Relaxed structures from a DFT study of these cases:
- the reaction HfI* + Cl* + HI(g) → HfI2* + HCl(g) at a top Hf atom (originally bonded to 4 O and 3 Cl) on chlorinated monoclinic HfO2(-111), with 9.2 Cl per nm²
- the reaction HfI2* + 2 Cl* → Hf vacancy + HfCl2I2(g) at a top Hf atom (originally bonded to 4 O and 3 Cl) on chlorinated monoclinic HfO2(-111), with 9.2 Cl per nm²
- the reaction Hf* + 4 Cl* → Hf vacancy + HfCl4(g) at a top Hf atom (originally bonded to 4 O and 3 Cl) on chlorinated monoclinic HfO2(-111), with 9.2 Cl per nm²
- the reaction Hf* + 4 Cl* + 2 HI(g) → Hf vacancy + HfCl2I2(g) + 2 HCl(g) at a top Hf atom (originally bonded to 4 O and 3 Cl) on chlorinated monoclinic HfO2(-111), with 9.2 Cl per nm²
- a top Hf atom (originally bonded to 4 O and 3 Cl) carrying 1 I (the surface has 1 Cl fewer) on chlorinated monoclinic HfO2(-111), with 9.2 Cl per nm²
- a top Hf atom (originally bonded to 4 O and 3 Cl) carrying 2 I (the surface has 2 Cl fewer) on chlorinated monoclinic HfO2(-111), with 9.2 Cl per nm²

They can include metastable forms and reference structures, such as a clean host or a free molecule. Learned potentials proposed many of the starting structures, and made any amorphous part.

A slab (22 Cl, 36 Hf, 2 I and 60 O atoms), relaxed in r2SCAN+rVV10 with the first 42 atoms held:
120
Lattice="11.8704 0 0 -4.9449 11.0328 0 0 0 30" pbc="T T F"
Cl 4.511 2.11 6
Cl -1.092 5.788 6.001
Cl 5.171 9.465 6
Cl -0.351 2.509 6.469
Cl 5.913 6.187 6.468
Cl 0.31 9.863 6.469
Cl 7.944 3.608 6.684
Cl 2.34 7.286 6.684
Cl -3.265 10.963 6.684
Cl 7.888 0.628 6.99
Cl 2.283 4.305 6.99
Cl -3.322 7.982 6.99
O 10.39 0.469 8.192
Hf 9.594 2.335 8.177
O 4.785 4.146 8.191
Hf 3.989 6.012 8.177
O -0.821 7.824 8.192
Hf -1.616 9.69 8.177
Hf 3.752 2.41 8.281
Hf -1.853 6.087 8.281
Hf 4.413 9.765 8.281
O 4.139 0.48 8.472
O -1.466 4.158 8.473
O 4.799 7.835 8.473
Hf 6.124 0.074 8.667
Hf 0.519 3.752 8.666
Hf 6.784 7.429 8.666
O 1.78 2.051 8.759
O 8.045 5.729 8.76
O 2.44 9.406 8.759
Hf 0.452 0.42 8.874
Hf 6.717 4.098 8.874
Hf 1.112 7.775 8.874
O 5.896 2.092 9.122
O 0.29 5.77 9.121
O 6.556 9.447 9.121
O -0.585 2.196 9.509
O 5.681 5.873 9.509
O 0.076 9.551 9.509
O 8.383 2.891 9.671
O 2.777 6.569 9.671
O -2.828 10.246 9.671
O 3.762 2.923 10.388
O -1.844 6.599 10.387
O 4.415 10.27 10.386
O 6.626 0.188 10.749
O 1.018 3.87 10.746
O 7.279 7.543 10.747
O 0.228 0.288 10.984
O 6.495 3.969 10.985
O 0.89 7.642 10.986
Hf 5.438 2.036 11.287
Hf -0.168 5.707 11.283
Hf 6.098 9.388 11.278
O -1.415 4.086 11.449
O 4.194 0.412 11.451
O 4.854 7.761 11.475
Hf -0.273 2.314 11.62
Hf 5.993 5.993 11.633
Hf 0.389 9.668 11.618
Hf 8.527 3.477 11.664
Hf 2.922 7.152 11.675
Hf -2.68 10.833 11.661
O 9.669 1.692 11.815
O 4.065 5.372 11.844
O -1.536 9.044 11.824
Hf 8.429 0.062 11.981
Hf 2.825 3.738 11.981
Hf -2.777 7.414 11.978
O 1.762 1.82 12.284
O 8.02 5.502 12.286
O 2.417 9.166 12.303
O 7.24 1.912 12.518
O 1.626 5.588 12.519
O -3.973 9.255 12.505
O 4.512 2.867 12.884
O -1.111 6.509 12.889
O 5.155 10.204 12.873
O -0.11 2.908 13.632
O 0.534 10.251 13.632
O 6.132 6.541 13.687
O -2.37 10.933 13.734
O 8.845 3.595 13.752
O 3.22 7.246 13.777
O 7.958 -0.001 14.144
O 2.378 3.681 14.131
O -3.235 7.353 14.146
Hf 1.548 1.676 14.401
Hf 7.815 5.355 14.409
Hf 2.197 9.033 14.419
O 0.211 0.061 14.473
O 6.481 3.741 14.52
O 0.854 7.412 14.538
Hf 7.733 2.018 14.571
Hf 2.101 5.692 14.571
Hf -3.481 9.381 14.551
O 9.723 1.611 14.742
O -1.501 8.975 14.81
O 4.069 5.312 14.917
O 3.482 1.626 15.046
Hf 4.496 3.377 15.004
Hf -1.12 7.043 15.003
Hf 5.167 10.725 14.972
Hf -1.357 3.436 15.126
O 4.126 8.986 15.078
Hf -0.696 10.802 15.118
O -2.16 5.301 15.161
Hf 4.899 7.13 15.177
Cl 0.369 5.097 16.248
Cl 6.649 8.845 16.239
Cl 5.978 1.513 16.274
Cl 0.292 2.13 16.588
Cl 0.947 9.595 16.596
Cl -2.624 10.639 16.789
Cl 8.706 3.114 16.852
I 6.653 5.737 17.081
Cl 3.617 3.514 17.273
Cl -1.696 7.374 17.326
Cl 4.436 10.984 17.265
I 2.99 7.042 17.354

A slab (22 Cl, 36 Hf, 2 I and 60 O atoms), relaxed in r2SCAN+rVV10 with the first 42 atoms held:
120
Lattice="11.8704 0 0 -4.9449 11.0328 0 0 0 30" pbc="T T F"
Cl 4.511 2.11 6
Cl -1.092 5.788 6.001
Cl 5.171 9.465 6
Cl -0.351 2.509 6.469
Cl 5.913 6.187 6.468
Cl 0.31 9.863 6.469
Cl 7.944 3.608 6.684
Cl 2.34 7.286 6.684
Cl -3.265 10.963 6.684
Cl 7.888 0.628 6.99
Cl 2.283 4.305 6.99
Cl -3.322 7.982 6.99
O 10.39 0.469 8.192
Hf 9.594 2.335 8.177
O 4.785 4.146 8.191
Hf 3.989 6.012 8.177
O -0.821 7.824 8.192
Hf -1.616 9.69 8.177
Hf 3.752 2.41 8.281
Hf -1.853 6.087 8.281
Hf 4.413 9.765 8.281
O 4.139 0.48 8.472
O -1.466 4.158 8.473
O 4.799 7.835 8.473
Hf 6.124 0.074 8.667
Hf 0.519 3.752 8.666
Hf 6.784 7.429 8.666
O 1.78 2.051 8.759
O 8.045 5.729 8.76
O 2.44 9.406 8.759
Hf 0.452 0.42 8.874
Hf 6.717 4.098 8.874
Hf 1.112 7.775 8.874
O 5.896 2.092 9.122
O 0.29 5.77 9.121
O 6.556 9.447 9.121
O -0.585 2.196 9.509
O 5.681 5.873 9.509
O 0.076 9.551 9.509
O 8.383 2.891 9.671
O 2.777 6.569 9.671
O -2.828 10.246 9.671
O 3.759 2.92 10.383
O -1.848 6.601 10.391
O 4.419 10.269 10.387
O 6.623 0.186 10.747
O 1.017 3.868 10.746
O 7.281 7.546 10.749
O 0.232 0.287 10.985
O 6.495 3.969 10.984
O 0.89 7.643 10.985
Hf 5.44 2.034 11.282
Hf -0.173 5.711 11.283
Hf 6.097 9.391 11.285
O 4.193 0.409 11.462
O -1.414 4.089 11.454
O 4.855 7.765 11.473
Hf -0.272 2.315 11.618
Hf 5.995 5.994 11.629
Hf 0.392 9.664 11.619
Hf 8.525 3.477 11.665
Hf 2.924 7.153 11.672
Hf -2.681 10.825 11.667
O 9.671 1.696 11.811
O 4.065 5.372 11.839
O -1.538 9.044 11.828
Hf 8.43 0.068 11.979
Hf 2.826 3.738 11.975
Hf -2.782 7.416 11.987
O 1.76 1.812 12.292
O 8.022 5.502 12.29
O 2.426 9.163 12.296
O 7.242 1.907 12.514
O 1.625 5.588 12.515
O -3.979 9.252 12.526
O 4.508 2.87 12.867
O -1.106 6.528 12.89
O 5.17 10.234 12.879
O -0.109 2.903 13.635
O 0.54 10.222 13.631
O 8.845 3.588 13.747
O 6.137 6.553 13.668
O 3.225 7.241 13.776
O -2.382 10.918 13.751
O 2.372 3.679 14.128
O 3.016 11.028 14.122
O -3.245 7.355 14.161
Hf 1.548 1.674 14.401
Hf 7.814 5.343 14.408
Hf 2.215 9.032 14.414
O 0.213 0.04 14.515
O 6.476 3.719 14.478
O 0.865 7.409 14.544
Hf 7.735 2.01 14.581
Hf 2.102 5.689 14.559
Hf -3.487 9.373 14.583
O 9.727 1.627 14.755
O 4.067 5.306 14.906
O -1.516 8.981 14.853
O 3.487 1.636 15.007
Hf 4.505 3.374 14.986
Hf -1.109 7.052 15.009
O 4.174 8.974 15.036
Hf 5.155 10.736 14.986
Hf -1.356 3.445 15.119
O -2.139 5.312 15.119
Hf -0.687 10.81 15.115
Hf 4.915 7.106 15.178
Cl 5.965 1.496 16.257
Cl 0.385 5.089 16.253
Cl 0.264 2.112 16.601
Cl 6.596 5.724 16.592
Cl 0.957 9.566 16.584
Cl 8.616 3.26 16.802
I 6.687 8.912 16.86
Cl -2.46 10.745 16.877
Cl 9.009 0.063 17.158
Cl 3.722 3.53 17.281
Cl -1.711 7.323 17.337
I 3.06 7.015 17.377

A slab (22 Cl, 36 Hf, 2 I and 60 O atoms), relaxed in r2SCAN+rVV10 with the first 42 atoms held:
120
Lattice="11.8704 0 0 -4.9449 11.0328 0 0 0 30" pbc="T T F"
Cl 4.511 2.11 6
Cl -1.092 5.788 6.001
Cl 5.171 9.465 6
Cl -0.351 2.509 6.469
Cl 5.913 6.187 6.468
Cl 0.31 9.863 6.469
Cl 7.944 3.608 6.684
Cl 2.34 7.286 6.684
Cl -3.265 10.963 6.684
Cl 7.888 0.628 6.99
Cl 2.283 4.305 6.99
Cl -3.322 7.982 6.99
O 10.39 0.469 8.192
Hf 9.594 2.335 8.177
O 4.785 4.146 8.191
Hf 3.989 6.012 8.177
O -0.821 7.824 8.192
Hf -1.616 9.69 8.177
Hf 3.752 2.41 8.281
Hf -1.853 6.087 8.281
Hf 4.413 9.765 8.281
O 4.139 0.48 8.472
O -1.466 4.158 8.473
O 4.799 7.835 8.473
Hf 6.124 0.074 8.667
Hf 0.519 3.752 8.666
Hf 6.784 7.429 8.666
O 1.78 2.051 8.759
O 8.045 5.729 8.76
O 2.44 9.406 8.759
Hf 0.452 0.42 8.874
Hf 6.717 4.098 8.874
Hf 1.112 7.775 8.874
O 5.896 2.092 9.122
O 0.29 5.77 9.121
O 6.556 9.447 9.121
O -0.585 2.196 9.509
O 5.681 5.873 9.509
O 0.076 9.551 9.509
O 8.383 2.891 9.671
O 2.777 6.569 9.671
O -2.828 10.246 9.671
O 3.769 2.916 10.377
O -1.876 6.588 10.419
O 4.45 10.275 10.374
O 6.622 0.207 10.736
O 0.999 3.851 10.732
O 7.288 7.546 10.755
O 0.234 0.279 10.994
O 6.496 3.979 10.966
O 0.875 7.644 10.995
Hf 5.453 2.012 11.239
Hf -0.185 5.711 11.271
Hf 6.124 9.366 11.267
O 4.845 7.759 11.397
O 4.208 0.409 11.487
O -1.412 4.089 11.515
Hf -0.275 2.29 11.633
Hf 5.964 5.977 11.56
Hf 8.522 3.49 11.701
Hf 2.907 7.19 11.717
Hf 0.393 9.657 11.659
Hf -2.679 10.819 11.704
O 9.659 1.692 11.838
O 4.059 5.362 11.849
O -1.547 9.041 11.83
Hf 8.393 0.075 11.923
Hf 2.785 3.761 11.937
Hf -2.797 7.444 12.034
O 1.782 1.819 12.299
O 2.444 9.202 12.251
O 7.936 5.516 12.38
O 7.221 1.978 12.493
O 1.578 5.561 12.466
O -3.956 9.275 12.557
O 4.538 2.859 12.845
O -1.085 6.572 12.921
O 5.157 10.16 12.864
O -0.178 2.717 13.646
O 0.483 10.076 13.661
O 8.859 3.558 13.819
O 3.013 7.239 13.754
O -2.287 10.963 13.818
O 7.982 0.041 13.982
O 2.535 3.729 14.046
Cl 5.773 6.753 13.973
O -3.217 7.366 14.184
Hf 1.522 1.672 14.427
O 0.257 0.093 14.53
Hf 7.827 5.368 14.517
Hf 1.912 5.694 14.544
Hf 2.237 9.028 14.481
Hf 7.646 1.979 14.588
O 6.492 3.838 14.706
Hf -3.417 9.388 14.713
Hf 4.552 3.171 14.806
Hf 5.116 10.619 14.813
O 0.099 5.047 15.002
Hf -1.064 6.917 14.994
O 5.742 1.46 15.084
Hf -1.312 3.5 15.148
O 0.92 7.457 15.053
O -1.45 8.916 15.059
O 9.65 1.509 15.154
Hf -0.621 10.895 15.194
O 3.327 1.719 15.425
O -2.28 5.296 15.383
O 3.856 9.265 15.509
Cl 3.692 5.153 16.271
Cl 6.559 9.03 16.284
Cl 0.465 2.509 16.64
Cl 1.111 9.978 16.717
Cl 7.023 6.027 16.841
Cl -2.572 10.585 16.911
Cl 8.684 3.104 17.055
I -1.383 6.763 18.001
Hf 8.095 5.008 18.907
I 5.84 3.43 19.157
Cl 9.595 3.862 20.251
Cl 7.426 6.745 20.263

A slab (22 Cl, 36 Hf, 2 I and 60 O atoms), relaxed in r2SCAN+rVV10 with the first 42 atoms held:
120
Lattice="11.8704 0 0 -4.9449 11.0328 0 0 0 30" pbc="T T F"
Cl 4.511 2.11 6
Cl -1.092 5.788 6.001
Cl 5.171 9.465 6
Cl -0.351 2.509 6.469
Cl 5.913 6.187 6.468
Cl 0.31 9.863 6.469
Cl 7.944 3.608 6.684
Cl 2.34 7.286 6.684
Cl -3.265 10.963 6.684
Cl 7.888 0.628 6.99
Cl 2.283 4.305 6.99
Cl -3.322 7.982 6.99
O 10.39 0.469 8.192
Hf 9.594 2.335 8.177
O 4.785 4.146 8.191
Hf 3.989 6.012 8.177
O -0.821 7.824 8.192
Hf -1.616 9.69 8.177
Hf 3.752 2.41 8.281
Hf -1.853 6.087 8.281
Hf 4.413 9.765 8.281
O 4.139 0.48 8.472
O -1.466 4.158 8.473
O 4.799 7.835 8.473
Hf 6.124 0.074 8.667
Hf 0.519 3.752 8.666
Hf 6.784 7.429 8.666
O 1.78 2.051 8.759
O 8.045 5.729 8.76
O 2.44 9.406 8.759
Hf 0.452 0.42 8.874
Hf 6.717 4.098 8.874
Hf 1.112 7.775 8.874
O 5.896 2.092 9.122
O 0.29 5.77 9.121
O 6.556 9.447 9.121
O -0.585 2.196 9.509
O 5.681 5.873 9.509
O 0.076 9.551 9.509
O 8.383 2.891 9.671
O 2.777 6.569 9.671
O -2.828 10.246 9.671
O 3.76 2.922 10.37
O -1.862 6.61 10.388
O 4.443 10.275 10.418
O 6.638 0.194 10.742
O 1.004 3.869 10.738
O 7.273 7.549 10.76
O 0.231 0.287 10.997
O 6.491 3.963 10.967
O 0.882 7.647 11
Hf 5.456 2.008 11.227
Hf -0.182 5.712 11.294
Hf 6.102 9.372 11.305
O 4.843 7.752 11.443
O 4.201 0.413 11.452
O -1.42 4.074 11.458
Hf 5.961 5.973 11.545
Hf -0.274 2.307 11.632
Hf 0.392 9.662 11.637
Hf 8.53 3.452 11.672
Hf -2.683 10.846 11.681
O 9.675 1.67 11.845
O 4.053 5.363 11.828
Hf 2.897 7.161 11.752
O -1.544 9.059 11.83
Hf 2.77 3.782 11.946
Hf 8.41 0.063 11.993
Hf -2.773 7.449 11.99
O 1.761 1.848 12.305
O 7.963 5.501 12.308
O 2.443 9.188 12.286
O 7.242 1.94 12.504
O 1.577 5.594 12.516
O -3.957 9.297 12.541
O 4.509 2.85 12.801
O -1.17 6.483 12.888
O 5.156 10.127 12.961
O -0.156 2.809 13.649
O 0.513 10.166 13.615
O 8.91 3.584 13.77
O 3.087 7.249 13.822
O -2.336 11.03 13.777
Cl 5.778 6.618 13.993
O 2.539 3.797 14.07
O -3.222 7.346 14.146
O 3.087 11.029 14.116
Hf 1.495 1.712 14.437
Hf 7.894 5.334 14.365
Hf 2.183 9.028 14.422
O 0.216 0.106 14.615
Hf 7.67 2.008 14.641
O 6.52 3.861 14.601
O 0.799 7.542 14.649
Hf -3.425 9.396 14.635
Hf 4.585 3.156 14.749
Hf 1.938 5.748 14.677
O -1.468 8.985 14.893
O 9.735 1.57 15.036
Hf -1.123 6.967 15.039
Hf 5.132 10.662 14.97
O 5.746 1.469 15.063
O 0.099 5.122 15.097
Hf -0.67 10.934 15.114
Hf -1.316 3.549 15.163
O 3.31 1.741 15.398
O -2.354 5.299 15.471
O 3.77 9.172 15.739
Cl 6.644 8.663 16.088
Cl 3.989 4.954 16.29
Cl 0.447 2.553 16.659
Cl 1.038 10.012 16.652
Cl -2.617 10.57 16.848
Cl 8.286 3.053 16.876
Cl 2.102 7.021 17.249
Cl -1.276 7.253 17.408
Cl 4.974 10.992 17.629
Hf 3.665 8.864 17.779
I 5.418 7.281 19.067
I 2.309 9.767 19.945

A slab (22 Cl, 36 Hf, 2 I and 60 O atoms), relaxed in r2SCAN+rVV10 with the first 42 atoms held:
120
Lattice="11.8704 0 0 -4.9449 11.0328 0 0 0 30" pbc="T T F"
Cl 4.511 2.11 6
Cl -1.092 5.788 6.001
Cl 5.171 9.465 6
Cl -0.351 2.509 6.469
Cl 5.913 6.187 6.468
Cl 0.31 9.863 6.469
Cl 7.944 3.608 6.684
Cl 2.34 7.286 6.684
Cl -3.265 10.963 6.684
Cl 7.888 0.628 6.99
Cl 2.283 4.305 6.99
Cl -3.322 7.982 6.99
O 10.39 0.469 8.192
Hf 9.594 2.335 8.177
O 4.785 4.146 8.191
Hf 3.989 6.012 8.177
O -0.821 7.824 8.192
Hf -1.616 9.69 8.177
Hf 3.752 2.41 8.281
Hf -1.853 6.087 8.281
Hf 4.413 9.765 8.281
O 4.139 0.48 8.472
O -1.466 4.158 8.473
O 4.799 7.835 8.473
Hf 6.124 0.074 8.667
Hf 0.519 3.752 8.666
Hf 6.784 7.429 8.666
O 1.78 2.051 8.759
O 8.045 5.729 8.76
O 2.44 9.406 8.759
Hf 0.452 0.42 8.874
Hf 6.717 4.098 8.874
Hf 1.112 7.775 8.874
O 5.896 2.092 9.122
O 0.29 5.77 9.121
O 6.556 9.447 9.121
O -0.585 2.196 9.509
O 5.681 5.873 9.509
O 0.076 9.551 9.509
O 8.383 2.891 9.671
O 2.777 6.569 9.671
O -2.828 10.246 9.671
O 3.757 2.93 10.382
O -1.87 6.607 10.38
O 4.448 10.271 10.412
O 6.633 0.194 10.738
O 1.012 3.852 10.741
O 7.269 7.545 10.756
O 0.248 0.3 11.006
O 6.494 3.961 10.969
O 0.875 7.646 10.994
Hf 5.449 2.018 11.251
Hf -0.189 5.705 11.275
Hf 6.111 9.373 11.3
O 4.194 0.412 11.446
O -1.418 4.073 11.464
O 4.86 7.755 11.475
Hf -0.258 2.316 11.64
Hf 5.958 5.967 11.551
Hf 0.387 9.663 11.625
Hf 8.533 3.444 11.674
Hf 2.9 7.169 11.724
Hf -2.677 10.847 11.687
O 9.688 1.668 11.837
O 4.05 5.374 11.794
O -1.554 9.058 11.827
Hf 8.411 0.064 11.977
Hf 2.821 3.766 11.987
Hf -2.778 7.442 11.984
O 7.951 5.504 12.319
O 2.431 9.201 12.259
O 1.778 1.865 12.364
O 7.262 1.916 12.495
O 1.573 5.58 12.468
O -3.971 9.286 12.539
O 4.516 2.837 12.826
O -1.176 6.493 12.874
O 5.158 10.127 12.959
O 0.488 10.164 13.611
O -0.148 2.781 13.672
O 8.941 3.579 13.764
O 3.056 7.272 13.779
O -2.358 10.986 13.78
Cl 5.672 6.46 14.081
O -3.261 7.331 14.138
O 3.08 10.999 14.105
O 2.707 3.958 14.192
Hf 7.871 5.301 14.373
Hf 2.164 9.034 14.398
Hf 1.454 1.652 14.474
O 6.549 3.779 14.473
O 0.192 0.076 14.632
Hf 7.656 1.981 14.631
Hf 1.832 5.786 14.569
O 0.75 7.576 14.622
Hf -3.449 9.37 14.63
Hf 4.613 3.166 14.879
O -1.507 8.968 14.938
O 9.72 1.538 15.049
O 0.026 5.11 15.001
Hf -1.16 6.959 15.035
Hf 5.103 10.63 14.96
O 5.754 1.425 15.1
Hf -0.678 10.919 15.119
Hf -1.35 3.544 15.169
O 3.294 1.712 15.343
O 9.483 5.311 15.493
O 3.752 9.133 15.742
Cl 6.609 8.628 16.07
Cl 1.04 9.903 16.648
Cl 0.46 2.597 16.662
Cl 8.286 3.106 16.833
Cl -2.66 10.586 16.848
Cl 2.462 6.482 16.924
Cl 4.736 4.206 17
Cl -1.035 7.162 17.414
Hf 3.684 8.597 17.733
I 9.923 0.039 18.075
Cl 5.298 7.261 18.684
I 2.059 8.844 19.876

A molecule (2 Cl, 1 Hf and 2 I atoms), relaxed in r2SCAN+rVV10:
5
pbc="F F F"
Hf -0.045 0.064 -0.002
Cl -1.933 0.334 -1.279
Cl 0.309 1.974 1.221
I 2.05 -0.371 -1.594
I -0.38 -2.001 1.653
